Relaxed surfaces of Sn6Pt2Li7Ag9 (P3m1)

Miller indices refer to the conventional cell with roughly a = 4.5 Å, c = 24.5 Å. A slab's termination, or an adsorbate's site, needn't be the most stable one. Unless it was free, the lattice is the bulk crystal's, which may come from another functional.

A (10-10) slab (27 Ag, 21 Li, 6 Pt and 18 Sn atoms), relaxed in RPBE with the first 30 atoms held:
72
Lattice="4.6173 0 0 0 25.341 0 0 0 26.3962" pbc="T T F"
Li 2.309 1.669 11.199
Li 2.309 5.723 11.199
Li 2.309 10.349 11.199
Li 2.309 14.638 11.199
Li 2.309 19.017 11.199
Li 2.309 23.208 11.199
Sn 0 0.097 12.532
Li 0 2.787 12.532
Pt 0 5.345 12.532
Sn 0 8.145 12.532
Ag 0 11.087 12.532
Ag 0 13.913 12.532
Sn 0 16.809 12.532
Ag 0 19.7 12.532
Ag 0 22.525 12.532
Pt 2.309 1.418 13.865
Sn 2.309 4.1 13.865
Ag 2.309 6.891 13.865
Ag 2.309 9.672 13.865
Sn 2.309 12.526 13.865
Ag 2.309 15.401 13.865
Ag 2.309 18.208 13.865
Sn 2.309 21.091 13.865
Ag 2.309 23.961 13.865
Li 0 1.669 15.197
Li 0 5.723 15.197
Li 0 10.349 15.197
Li 0 14.638 15.197
Li 0 19.017 15.197
Li 0 23.208 15.197
Li 0 15.07 7.205
Li 0 18.4 7.204
Li 0 5.768 7.489
Sn 2.309 16.748 8.211
Li 2.309 2.781 8.512
Sn 2.309 8.092 8.495
Ag 2.309 11.055 8.544
Ag 2.309 13.92 8.529
Ag 2.309 19.579 8.496
Ag 2.309 22.458 8.582
Sn 2.309 0.044 8.846
Pt 2.309 5.381 8.787
Ag 0 9.668 9.647
Sn 0 12.53 9.742
Sn 0 20.985 9.702
Ag 0 23.822 9.766
Pt 0 1.311 9.924
Sn 0 4.034 9.889
Ag 0 15.393 9.867
Ag 0 18.139 9.881
Ag 0 6.909 9.969
Li 2.309 2.677 16.301
Ag 2.309 11.091 16.477
Ag 2.309 22.454 16.464
Pt 2.309 5.231 16.555
Sn 2.309 8.13 16.601
Sn 2.309 16.783 16.605
Sn 2.309 25.331 16.649
Ag 2.309 13.895 16.73
Ag 2.309 19.664 16.741
Pt 0 1.359 17.63
Sn 0 4.01 17.551
Ag 0 6.83 17.678
Ag 0 9.675 17.804
Ag 0 15.366 17.821
Ag 0 18.193 17.814
Sn 0 12.501 17.934
Sn 0 21.061 17.941
Ag 0 23.877 17.892
Li 2.309 2.057 18.845
Li 2.309 11.183 19.144
Li 2.309 22.433 19.129

A (10-10) slab (27 Ag, 21 Li, 6 Pt and 18 Sn atoms), relaxed in RPBE with the first 36 atoms held:
72
Lattice="4.6173 0 0 0 25.341 0 0 0 26.3962" pbc="T T F"
Li 0 15.07 5.955
Li 0 18.4 5.954
Li 0 5.768 6.239
Sn 2.309 16.748 6.961
Sn 2.309 8.092 7.245
Ag 2.309 19.579 7.246
Li 2.309 2.781 7.262
Ag 2.309 11.055 7.294
Ag 2.309 13.92 7.279
Ag 2.309 22.458 7.332
Pt 2.309 5.381 7.537
Sn 2.309 0.044 7.596
Ag 0 9.668 8.397
Sn 0 12.53 8.492
Sn 0 20.985 8.452
Ag 0 23.822 8.516
Sn 0 4.034 8.639
Ag 0 15.393 8.617
Ag 0 18.139 8.631
Pt 0 1.311 8.674
Ag 0 6.909 8.719
Li 2.309 1.669 9.949
Li 2.309 5.723 9.949
Li 2.309 10.349 9.949
Li 2.309 14.638 9.949
Li 2.309 19.017 9.949
Li 2.309 23.208 9.949
Sn 0 0.097 11.282
Li 0 2.787 11.282
Pt 0 5.345 11.282
Sn 0 8.145 11.282
Ag 0 11.087 11.282
Ag 0 13.913 11.282
Sn 0 16.809 11.282
Ag 0 19.7 11.282
Ag 0 22.525 11.282
Pt 2.309 1.432 12.494
Sn 2.309 4.126 12.528
Ag 2.309 6.916 12.628
Sn 2.309 12.556 12.641
Sn 2.309 21.082 12.58
Ag 2.309 9.693 12.678
Ag 2.309 15.408 12.733
Ag 2.309 23.977 12.708
Ag 2.309 18.233 12.8
Li 0 1.389 13.787
Li 0 5.773 13.82
Li 0 10.911 13.944
Li 0 22.992 13.976
Li 0 14.19 14.058
Li 0 19.668 14.092
Li 2.309 2.597 14.88
Pt 2.309 5.175 15.223
Ag 2.309 22.359 15.24
Sn 2.309 8.091 15.331
Ag 2.309 11.075 15.3
Sn 2.309 16.737 15.399
Sn 2.309 25.26 15.483
Ag 2.309 13.846 15.652
Ag 2.309 19.625 15.734
Sn 0 3.962 16.136
Pt 0 1.322 16.278
Ag 0 6.767 16.358
Ag 0 9.619 16.42
Ag 0 18.137 16.521
Ag 0 15.319 16.582
Ag 0 23.824 16.634
Sn 0 12.443 16.87
Sn 0 21.023 16.91
Li 2.309 2.225 17.44
Li 2.309 22.467 17.924
Li 2.309 11.047 17.95

A (10-10) slab (27 Ag, 21 Li, 6 Pt and 18 Sn atoms), relaxed in RPBE with the first 36 atoms held:
72
Lattice="4.6173 0 0 0 25.341 0 0 0 26.3962" pbc="T T F"
Li 2.309 11.183 6.002
Li 2.309 22.433 6.018
Li 2.309 2.057 6.301
Sn 0 12.501 7.213
Sn 0 21.061 7.205
Ag 0 9.675 7.343
Ag 0 15.366 7.325
Ag 0 18.193 7.332
Ag 0 23.877 7.254
Pt 0 1.359 7.517
Ag 0 6.83 7.469
Sn 0 4.01 7.595
Ag 2.309 13.895 8.416
Ag 2.309 19.664 8.405
Sn 2.309 8.13 8.545
Sn 2.309 16.783 8.542
Sn 2.309 25.331 8.497
Pt 2.309 5.231 8.592
Ag 2.309 11.091 8.669
Ag 2.309 22.454 8.682
Li 2.309 2.677 8.846
Li 0 1.669 9.949
Li 0 5.723 9.949
Li 0 10.349 9.949
Li 0 14.638 9.949
Li 0 19.017 9.949
Li 0 23.208 9.949
Pt 2.309 1.418 11.282
Sn 2.309 4.1 11.282
Ag 2.309 6.891 11.282
Ag 2.309 9.672 11.282
Sn 2.309 12.526 11.282
Ag 2.309 15.401 11.282
Ag 2.309 18.208 11.282
Sn 2.309 21.091 11.282
Ag 2.309 23.961 11.282
Sn 0 8.138 12.449
Li 0 2.769 12.484
Pt 0 5.339 12.549
Sn 0 16.75 12.507
Sn 0 0.073 12.646
Ag 0 13.816 12.621
Ag 0 22.473 12.644
Ag 0 19.628 12.789
Ag 0 10.99 12.878
Li 2.309 2.112 13.827
Li 2.309 5.846 13.764
Li 2.309 14.49 13.931
Li 2.309 23.199 13.917
Li 2.309 9.413 14.114
Li 2.309 17.837 14.066
Pt 0 1.442 15.137
Sn 0 4.153 15.138
Ag 0 7.055 15.059
Ag 0 15.479 15.154
Ag 0 23.925 15.349
Sn 0 12.614 15.449
Ag 0 18.206 15.443
Sn 0 21.09 15.419
Ag 0 9.7 15.864
Sn 2.309 0.199 16.096
Pt 2.309 5.48 16.216
Ag 2.309 11.211 16.464
Ag 2.309 19.703 16.49
Ag 2.309 22.584 16.53
Li 2.309 2.92 16.592
Ag 2.309 14.103 16.608
Sn 2.309 8.119 16.886
Sn 2.309 16.91 17.071
Li 0 5.933 17.555
Li 0 15.297 17.875
Li 0 18.669 18.028

A (10-10) slab with H added as an adsorbate (54 Ag, 1 H, 42 Li, 12 Pt and 36 Sn atoms), relaxed in RPBE with the first 72 atoms held:
145
Lattice="9.2347 0 0 0 25.341 0 0 0 26.3962" pbc="T T F"
Li 2.309 11.183 6.002
Li 6.926 11.183 6.002
Li 2.309 22.433 6.018
Li 6.926 22.433 6.018
Li 2.309 2.057 6.301
Li 6.926 2.057 6.301
Sn 0 12.501 7.213
Sn 4.617 12.501 7.213
Sn 0 21.061 7.205
Sn 4.617 21.061 7.205
Ag 0 9.675 7.343
Ag 4.617 9.675 7.343
Ag 0 15.366 7.325
Ag 4.617 15.366 7.325
Ag 0 18.193 7.332
Ag 4.617 18.193 7.332
Ag 0 23.877 7.254
Ag 4.617 23.877 7.254
Pt 0 1.359 7.517
Pt 4.617 1.359 7.517
Ag 0 6.83 7.469
Ag 4.617 6.83 7.469
Sn 0 4.01 7.595
Sn 4.617 4.01 7.595
Ag 2.309 13.895 8.416
Ag 6.926 13.895 8.416
Ag 2.309 19.664 8.405
Ag 6.926 19.664 8.405
Sn 2.309 8.13 8.545
Sn 6.926 8.13 8.545
Sn 2.309 16.783 8.542
Sn 6.926 16.783 8.542
Sn 2.309 25.331 8.497
Sn 6.926 25.331 8.497
Pt 2.309 5.231 8.592
Pt 6.926 5.231 8.592
Ag 2.309 11.091 8.669
Ag 6.926 11.091 8.669
Ag 2.309 22.454 8.682
Ag 6.926 22.454 8.682
Li 2.309 2.677 8.846
Li 6.926 2.677 8.846
Li 0 1.669 9.949
Li 4.617 1.669 9.949
Li 0 5.723 9.949
Li 4.617 5.723 9.949
Li 0 10.349 9.949
Li 4.617 10.349 9.949
Li 0 14.638 9.949
Li 4.617 14.638 9.949
Li 0 19.017 9.949
Li 4.617 19.017 9.949
Li 0 23.208 9.949
Li 4.617 23.208 9.949
Pt 2.309 1.418 11.282
Pt 6.926 1.418 11.282
Sn 2.309 4.1 11.282
Sn 6.926 4.1 11.282
Ag 2.309 6.891 11.282
Ag 6.926 6.891 11.282
Ag 2.309 9.672 11.282
Ag 6.926 9.672 11.282
Sn 2.309 12.526 11.282
Sn 6.926 12.526 11.282
Ag 2.309 15.401 11.282
Ag 6.926 15.401 11.282
Ag 2.309 18.208 11.282
Ag 6.926 18.208 11.282
Sn 2.309 21.091 11.282
Sn 6.926 21.091 11.282
Ag 2.309 23.961 11.282
Ag 6.926 23.961 11.282
Li 0.005 2.774 12.469
Li 4.614 2.77 12.453
Pt 0.004 5.342 12.54
Pt 4.623 5.344 12.539
Sn 4.636 8.143 12.475
Sn 9.212 8.143 12.47
Sn 0.007 16.76 12.459
Sn 4.61 16.759 12.458
Sn 0.004 0.064 12.62
Sn 4.615 0.062 12.618
Ag 0.015 13.824 12.596
Ag 4.601 13.823 12.597
Ag 4.622 22.453 12.605
Ag 9.23 22.454 12.603
Ag 0.029 10.995 12.842
Ag 4.589 10.994 12.843
Ag 4.623 19.615 12.79
Ag 9.228 19.615 12.789
Li 6.93 2.148 13.803
Li 2.309 2.155 13.797
Li 2.315 5.707 13.838
Li 6.939 6.005 13.77
Li 6.925 14.191 13.914
Li 2.307 14.542 13.91
Li 2.309 23.035 13.891
Li 6.926 23.127 13.886
Li 6.926 9.63 14.049
Li 2.308 17.833 14.045
Li 2.305 9.274 14.081
Li 6.926 17.598 14.079
Pt 0.002 1.448 15.079
Pt 4.615 1.444 15.074
Sn 4.69 4.145 15.082
Sn 9.193 4.156 15.12
Ag 0.165 7.028 15.074
Ag 4.488 7.018 15.086
Ag 4.665 15.467 15.097
Ag 9.181 15.467 15.097
Ag 4.619 23.916 15.274
Ag 9.233 23.917 15.275
Sn 0.012 12.61 15.395
Sn 4.598 12.61 15.394
Ag 4.619 18.186 15.429
Ag 9.232 18.185 15.43
Sn 0.003 21.089 15.373
Sn 4.614 21.09 15.376
Ag 4.646 9.706 15.782
Ag 9.199 9.714 15.786
Sn 2.307 0.176 15.989
Sn 6.926 0.185 16.024
Pt 6.916 5.437 16.199
Ag 2.308 11.168 16.386
Ag 6.92 11.262 16.436
Ag 2.308 19.705 16.436
Ag 6.926 19.699 16.415
Pt 2.275 5.487 16.487
Ag 2.308 22.585 16.493
Ag 6.926 22.581 16.477
Li 2.307 2.896 16.552
Li 6.928 2.883 16.584
Ag 2.306 14.101 16.554
Ag 6.923 14.148 16.59
Sn 6.929 8.083 16.69
Sn 2.304 8.143 16.88
Sn 2.307 16.912 17.034
Sn 6.925 16.938 17.113
Li 4.616 5.794 17.598
Li 9.179 5.88 17.604
H 2.522 4.422 17.715
Li 0.012 15.329 17.83
Li 4.602 15.33 17.83
Li 0.009 18.661 18.011
Li 4.607 18.662 18.01

A (10-10) slab with H added as an adsorbate (54 Ag, 1 H, 42 Li, 12 Pt and 36 Sn atoms), relaxed in RPBE with the first 72 atoms held:
145
Lattice="9.2347 0 0 0 25.341 0 0 0 26.3962" pbc="T T F"
Li 0 15.07 5.955
Li 4.617 15.07 5.955
Li 0 18.4 5.954
Li 4.617 18.4 5.954
Li 0 5.768 6.239
Li 4.617 5.768 6.239
Sn 2.309 16.748 6.961
Sn 6.926 16.748 6.961
Sn 2.309 8.092 7.245
Sn 6.926 8.092 7.245
Ag 2.309 19.579 7.246
Ag 6.926 19.579 7.246
Li 2.309 2.781 7.262
Li 6.926 2.781 7.262
Ag 2.309 11.055 7.294
Ag 6.926 11.055 7.294
Ag 2.309 13.92 7.279
Ag 6.926 13.92 7.279
Ag 2.309 22.458 7.332
Ag 6.926 22.458 7.332
Pt 2.309 5.381 7.537
Pt 6.926 5.381 7.537
Sn 2.309 0.044 7.596
Sn 6.926 0.044 7.596
Ag 0 9.668 8.397
Ag 4.617 9.668 8.397
Sn 0 12.53 8.492
Sn 4.617 12.53 8.492
Sn 0 20.985 8.452
Sn 4.617 20.985 8.452
Ag 0 23.822 8.516
Ag 4.617 23.822 8.516
Sn 0 4.034 8.639
Sn 4.617 4.034 8.639
Ag 0 15.393 8.617
Ag 4.617 15.393 8.617
Ag 0 18.139 8.631
Ag 4.617 18.139 8.631
Pt 0 1.311 8.674
Pt 4.617 1.311 8.674
Ag 0 6.909 8.719
Ag 4.617 6.909 8.719
Li 2.309 1.669 9.949
Li 6.926 1.669 9.949
Li 2.309 5.723 9.949
Li 6.926 5.723 9.949
Li 2.309 10.349 9.949
Li 6.926 10.349 9.949
Li 2.309 14.638 9.949
Li 6.926 14.638 9.949
Li 2.309 19.017 9.949
Li 6.926 19.017 9.949
Li 2.309 23.208 9.949
Li 6.926 23.208 9.949
Sn 0 0.097 11.282
Sn 4.617 0.097 11.282
Li 0 2.787 11.282
Li 4.617 2.787 11.282
Pt 0 5.345 11.282
Pt 4.617 5.345 11.282
Sn 0 8.145 11.282
Sn 4.617 8.145 11.282
Ag 0 11.087 11.282
Ag 4.617 11.087 11.282
Ag 0 13.913 11.282
Ag 4.617 13.913 11.282
Sn 0 16.809 11.282
Sn 4.617 16.809 11.282
Ag 0 19.7 11.282
Ag 4.617 19.7 11.282
Ag 0 22.525 11.282
Ag 4.617 22.525 11.282
Sn 2.295 4.124 12.534
Sn 6.939 4.124 12.534
Sn 2.298 12.547 12.501
Sn 6.936 12.547 12.501
Sn 2.329 21.064 12.527
Sn 6.906 21.064 12.527
Pt 2.28 1.416 12.559
Pt 6.955 1.416 12.559
Ag 2.345 6.929 12.622
Ag 6.89 6.929 12.622
Ag 2.408 23.93 12.61
Ag 6.827 23.93 12.61
Ag 2.166 9.695 12.654
Ag 7.069 9.695 12.654
Ag 2.418 15.38 12.768
Ag 6.816 15.38 12.768
Ag 2.191 18.212 12.753
Ag 7.044 18.212 12.753
Li 4.617 1.682 13.715
Li 0 1.715 13.81
Li 4.617 5.769 13.812
Li 0 5.87 13.804
Li 4.617 9.751 13.865
Li 0 23.829 13.949
Li 0 11.297 13.977
Li 0 14.454 14.017
Li 4.617 19.088 13.965
Li 4.617 22.372 14.004
Li 4.617 13.372 14.114
Li 0 20.167 14.058
Li 2.307 2.703 14.989
Li 6.928 2.703 14.989
Ag 2.517 11.181 15.125
Ag 6.717 11.181 15.125
Sn 2.363 0.035 15.199
Sn 6.871 0.035 15.199
Pt 2.313 5.27 15.199
Pt 6.922 5.27 15.199
Ag 2.097 22.503 15.17
Ag 7.138 22.503 15.17
Sn 2.299 8.17 15.33
Sn 6.935 8.17 15.33
Sn 2.302 16.819 15.345
Sn 6.933 16.819 15.345
Ag 2.366 19.747 15.54
Ag 6.868 19.747 15.54
Ag 2.268 13.899 15.718
Ag 6.967 13.899 15.718
Sn 0 3.998 16.083
Pt 4.617 1.389 16.19
Sn 4.617 4.038 16.175
Ag 0 6.837 16.338
Ag 4.617 6.86 16.316
Ag 0 9.752 16.263
Ag 4.617 15.37 16.276
Ag 0 18.301 16.286
Pt 0 1.385 16.399
Ag 4.617 23.857 16.38
Ag 4.617 18.197 16.539
Ag 4.617 9.718 16.569
Ag 0 15.462 16.556
Sn 4.617 21.058 16.819
Ag 0 23.927 16.828
Sn 0 12.559 16.859
Sn 0 21.123 16.894
Sn 4.617 12.542 17.008
Li 2.307 1.895 17.547
Li 6.928 1.895 17.547
H 0 0.35 17.756
Li 2.237 10.998 17.798
Li 6.998 10.998 17.798
Li 2.379 22.493 17.853
Li 6.856 22.493 17.853

A (10-10) slab with S added as an adsorbate (54 Ag, 42 Li, 12 Pt, 1 S and 36 Sn atoms), relaxed in RPBE with the first 72 atoms held:
145
Lattice="9.2347 0 0 0 25.341 0 0 0 26.3962" pbc="T T F"
Li 0 15.07 5.955
Li 4.617 15.07 5.955
Li 0 18.4 5.954
Li 4.617 18.4 5.954
Li 0 5.768 6.239
Li 4.617 5.768 6.239
Sn 2.309 16.748 6.961
Sn 6.926 16.748 6.961
Sn 2.309 8.092 7.245
Sn 6.926 8.092 7.245
Ag 2.309 19.579 7.246
Ag 6.926 19.579 7.246
Li 2.309 2.781 7.262
Li 6.926 2.781 7.262
Ag 2.309 11.055 7.294
Ag 6.926 11.055 7.294
Ag 2.309 13.92 7.279
Ag 6.926 13.92 7.279
Ag 2.309 22.458 7.332
Ag 6.926 22.458 7.332
Pt 2.309 5.381 7.537
Pt 6.926 5.381 7.537
Sn 2.309 0.044 7.596
Sn 6.926 0.044 7.596
Ag 0 9.668 8.397
Ag 4.617 9.668 8.397
Sn 0 12.53 8.492
Sn 4.617 12.53 8.492
Sn 0 20.985 8.452
Sn 4.617 20.985 8.452
Ag 0 23.822 8.516
Ag 4.617 23.822 8.516
Sn 0 4.034 8.639
Sn 4.617 4.034 8.639
Ag 0 15.393 8.617
Ag 4.617 15.393 8.617
Ag 0 18.139 8.631
Ag 4.617 18.139 8.631
Pt 0 1.311 8.674
Pt 4.617 1.311 8.674
Ag 0 6.909 8.719
Ag 4.617 6.909 8.719
Li 2.309 1.669 9.949
Li 6.926 1.669 9.949
Li 2.309 5.723 9.949
Li 6.926 5.723 9.949
Li 2.309 10.349 9.949
Li 6.926 10.349 9.949
Li 2.309 14.638 9.949
Li 6.926 14.638 9.949
Li 2.309 19.017 9.949
Li 6.926 19.017 9.949
Li 2.309 23.208 9.949
Li 6.926 23.208 9.949
Sn 0 0.097 11.282
Sn 4.617 0.097 11.282
Li 0 2.787 11.282
Li 4.617 2.787 11.282
Pt 0 5.345 11.282
Pt 4.617 5.345 11.282
Sn 0 8.145 11.282
Sn 4.617 8.145 11.282
Ag 0 11.087 11.282
Ag 4.617 11.087 11.282
Ag 0 13.913 11.282
Ag 4.617 13.913 11.282
Sn 0 16.809 11.282
Sn 4.617 16.809 11.282
Ag 0 19.7 11.282
Ag 4.617 19.7 11.282
Ag 0 22.525 11.282
Ag 4.617 22.525 11.282
Sn 2.327 12.552 12.512
Sn 6.907 12.552 12.512
Pt 2.334 1.427 12.554
Pt 6.901 1.427 12.554
Sn 2.301 4.13 12.554
Sn 6.933 4.13 12.554
Ag 2.307 6.943 12.59
Ag 6.928 6.943 12.59
Ag 2.358 18.162 12.636
Ag 6.876 18.162 12.636
Sn 2.426 21.05 12.589
Sn 6.809 21.05 12.589
Ag 2.443 9.714 12.67
Ag 6.791 9.714 12.67
Ag 2.215 23.907 12.653
Ag 7.02 23.907 12.653
Ag 2.146 15.359 12.844
Ag 7.088 15.359 12.844
Li 4.617 1.887 13.746
Li 0 1.629 13.767
Li 4.617 5.858 13.799
Li 0 5.968 13.78
Li 0 9.857 13.875
Li 4.617 23.117 13.904
Li 4.617 11.317 13.98
Li 0 17.84 14.023
Li 4.617 19.152 13.974
Li 0 21.286 13.976
Li 0 13.396 14.133
Li 4.617 14.475 14.057
Ag 0 24.037 14.926
Sn 2.479 0.128 15.118
Sn 6.755 0.128 15.118
Li 2.314 2.764 15.139
Li 6.921 2.764 15.139
Pt 2.304 5.337 15.17
Pt 6.931 5.337 15.17
Ag 2.107 11.222 15.155
Ag 7.128 11.222 15.155
Sn 2.315 8.225 15.312
Sn 6.92 8.225 15.312
Ag 2.15 19.704 15.298
Ag 7.085 19.704 15.298
Sn 2.428 16.841 15.407
Sn 6.807 16.841 15.407
Ag 2.299 22.502 15.38
Ag 6.935 22.502 15.38
Ag 2.319 13.94 15.776
Ag 6.916 13.94 15.776
Sn 0 4.041 15.978
Sn 4.617 4.123 16.196
Ag 0 15.534 16.157
Pt 0 1.425 16.277
Pt 4.617 1.486 16.251
Ag 0 6.897 16.317
Ag 4.617 6.919 16.317
Ag 4.617 9.798 16.3
Sn 4.617 21.158 16.464
Ag 4.617 23.989 16.54
Ag 0 9.773 16.589
Ag 4.617 15.463 16.643
Ag 0 18.382 16.643
Ag 4.617 18.36 16.572
Sn 4.617 12.58 16.823
Sn 0 21.257 16.915
Sn 0 12.623 17.038
Li 1.36 23.927 17.588
Li 7.875 23.927 17.588
Li 2.358 11.13 17.845
Li 6.877 11.13 17.845
Li 2.075 1.486 17.867
Li 7.16 1.486 17.867
S 0 0.279 18.525

A (10-10) slab with S added as an adsorbate (54 Ag, 42 Li, 12 Pt, 1 S and 36 Sn atoms), relaxed in RPBE with the first 72 atoms held:
145
Lattice="9.2347 0 0 0 25.341 0 0 0 26.3962" pbc="T T F"
Li 2.309 11.183 6.002
Li 6.926 11.183 6.002
Li 2.309 22.433 6.018
Li 6.926 22.433 6.018
Li 2.309 2.057 6.301
Li 6.926 2.057 6.301
Sn 0 12.501 7.213
Sn 4.617 12.501 7.213
Sn 0 21.061 7.205
Sn 4.617 21.061 7.205
Ag 0 9.675 7.343
Ag 4.617 9.675 7.343
Ag 0 15.366 7.325
Ag 4.617 15.366 7.325
Ag 0 18.193 7.332
Ag 4.617 18.193 7.332
Ag 0 23.877 7.254
Ag 4.617 23.877 7.254
Pt 0 1.359 7.517
Pt 4.617 1.359 7.517
Ag 0 6.83 7.469
Ag 4.617 6.83 7.469
Sn 0 4.01 7.595
Sn 4.617 4.01 7.595
Ag 2.309 13.895 8.416
Ag 6.926 13.895 8.416
Ag 2.309 19.664 8.405
Ag 6.926 19.664 8.405
Sn 2.309 8.13 8.545
Sn 6.926 8.13 8.545
Sn 2.309 16.783 8.542
Sn 6.926 16.783 8.542
Sn 2.309 25.331 8.497
Sn 6.926 25.331 8.497
Pt 2.309 5.231 8.592
Pt 6.926 5.231 8.592
Ag 2.309 11.091 8.669
Ag 6.926 11.091 8.669
Ag 2.309 22.454 8.682
Ag 6.926 22.454 8.682
Li 2.309 2.677 8.846
Li 6.926 2.677 8.846
Li 0 1.669 9.949
Li 4.617 1.669 9.949
Li 0 5.723 9.949
Li 4.617 5.723 9.949
Li 0 10.349 9.949
Li 4.617 10.349 9.949
Li 0 14.638 9.949
Li 4.617 14.638 9.949
Li 0 19.017 9.949
Li 4.617 19.017 9.949
Li 0 23.208 9.949
Li 4.617 23.208 9.949
Pt 2.309 1.418 11.282
Pt 6.926 1.418 11.282
Sn 2.309 4.1 11.282
Sn 6.926 4.1 11.282
Ag 2.309 6.891 11.282
Ag 6.926 6.891 11.282
Ag 2.309 9.672 11.282
Ag 6.926 9.672 11.282
Sn 2.309 12.526 11.282
Sn 6.926 12.526 11.282
Ag 2.309 15.401 11.282
Ag 6.926 15.401 11.282
Ag 2.309 18.208 11.282
Ag 6.926 18.208 11.282
Sn 2.309 21.091 11.282
Sn 6.926 21.091 11.282
Ag 2.309 23.961 11.282
Ag 6.926 23.961 11.282
Sn 4.621 8.144 12.429
Sn 9.23 8.143 12.427
Li 0.001 2.772 12.465
Li 4.616 2.771 12.464
Pt 4.62 5.34 12.535
Pt 9.233 5.341 12.537
Sn 0.003 0.067 12.617
Sn 4.614 0.067 12.615
Sn 0.046 16.777 12.557
Sn 4.571 16.777 12.553
Ag 0.006 22.46 12.605
Ag 4.61 22.458 12.605
Ag 0.044 13.846 12.651
Ag 4.572 13.844 12.651
Ag 4.628 10.992 12.833
Ag 9.225 10.995 12.829
Ag 4.784 19.629 12.795
Ag 9.072 19.631 12.79
Li 2.31 5.826 13.746
Li 6.927 5.843 13.749
Li 2.309 2.206 13.814
Li 6.927 2.217 13.816
Li 2.308 14.977 13.849
Li 2.311 19.018 13.873
Li 2.309 23.091 13.892
Li 6.926 23.121 13.88
Li 6.926 14.022 13.964
Li 2.301 9.363 14.115
Li 6.935 9.434 14.124
Li 6.924 17.434 14.132
Ag 0.009 7.031 15.026
Ag 4.61 7.028 15.025
Pt 4.618 1.437 15.07
Pt 9.234 1.436 15.071
Sn 0.004 4.136 15.122
Sn 4.616 4.137 15.117
Ag 4.805 15.433 15.237
Ag 9.047 15.431 15.239
Ag 4.621 23.922 15.28
Ag 9.23 23.922 15.28
Sn 4.65 12.51 15.4
Sn 9.201 12.507 15.402
Sn 4.64 21.103 15.384
Sn 9.213 21.103 15.382
Ag 4.673 18.238 15.502
Ag 9.181 18.238 15.493
Ag 4.637 9.622 15.943
Sn 2.309 0.202 16.019
Sn 6.925 0.2 16.02
Ag 9.215 9.618 15.972
Pt 6.927 5.434 16.191
Pt 2.309 5.455 16.196
Ag 2.308 13.919 16.239
Sn 2.308 16.806 16.184
Ag 2.31 11.094 16.423
Ag 6.924 11.152 16.509
Ag 6.928 19.668 16.506
Ag 2.308 19.764 16.461
Ag 2.309 22.619 16.488
Ag 6.926 22.584 16.483
Li 2.312 2.911 16.581
Li 6.925 2.9 16.588
Ag 6.927 14.051 16.7
Sn 6.923 8.05 16.904
Sn 2.313 8.067 16.927
Sn 6.925 16.85 17.23
Li 0 5.938 17.53
Li 4.619 5.93 17.531
Li 0.396 15.237 18.02
Li 4.219 15.24 18.021
Li 0.489 18.116 18.23
Li 4.123 18.117 18.236
S 2.306 16.601 18.885
